Computed properties of Mg2Ag2Ga2Se3S3 (P1)

This crystal was built from MgAgGaSe3 (Cm; itself a constructed crystal) by replacing 50% of the Se by S in an ordered pattern.

Method
We optimised the atoms and lattice with plane-wave HSE06 in our DFT code. For comparison we relaxed it with r2SCAN (our DFT code) and the machine-learned potential PET-OMat-S.

Computing times, on virtual CPUs of a shared AMD EPYC server
Method | k-points | One run
HSE06 (our DFT code) | 3×3×3 | 1.9 min on 2 CPUs
r2SCAN (our DFT code) | 4×4×4 | 3.4 min on 1 CPU
r2SCAN+D3(BJ) (our DFT code) | 4×4×4 | 91 s on 1 CPU
r2SCAN0 (our DFT code) | 3×3×3 | 3.1 min on 2 CPUs
PET-OMat-S | n/a | under 1 s on 1 CPU
One run is the wall time to compute the 12-atom cell from scratch, at fixed geometry with those k-points, plus any analysis of its bands, orbitals and charges, which differs between methods. Semilocal runs correct the energies, forces and stresses of HSE06 (our DFT code) and r2SCAN0 (our DFT code) for a coarse k-mesh, and a single run's time leaves them out.

The formation energy's elemental references include the S8 molecule. The HSE06 k-mesh is coarse, which can put its gap about 0.05 eV off.

Structure
The crystal is triclinic (P1). Its primitive cell in extended XYZ format, in Å:
12
Lattice="6.7505 -1.9963 -0.0545 4.2222 1.9843 5.2867 -2.5202 -3.9779 5.3429" pbc="T T T"
Mg 4.932 -3.924 8.875
Mg 0.517 -2.059 3.577
Ga 1.215 -3.948 6.993
Ga 8.017 -2.037 7.001
S 7.334 -3.999 8.156
S 3.48 0.026 6.817
S 0.102 -3.998 4.989
Se 3.039 -1.987 2.932
Se 3.554 -4.006 6.729
Se 6.84 -1.985 4.926
Ag 4.265 1.873 5.195
Ag 4.216 -1.872 5.312

Stability
At 0 K, HSE06 finds no imaginary vibration at the zone centre. Its HSE06 energy of mixing from MgAgGaSe3 and MgAgGaS3 in the Cm structure is +5 meV/atom.

Properties
Method | Band gap (eV) | Formation energy (eV/atom) | Volume per atom (Å³) | Bulk modulus (GPa)
HSE06 | 1.59 | −0.877 | 23.82 | n/a
r2SCAN | 1.04 | −0.890 | 23.62 | n/a
PET-OMat-S | n/a | −0.742 | 24.30 | 51

In HSE06 the gap is indirect. r2SCAN0 typically makes a semiconductor's gap 0.7 eV too wide. The hybrid r2SCAN0 in our DFT code disagrees on the band gap, giving 2.61 eV. optPBE-vdW typically makes a semiconductor's gap 1.0 eV too narrow. OptPBE-vdW in the program VASP disagrees on the band gap, giving 0.50 eV.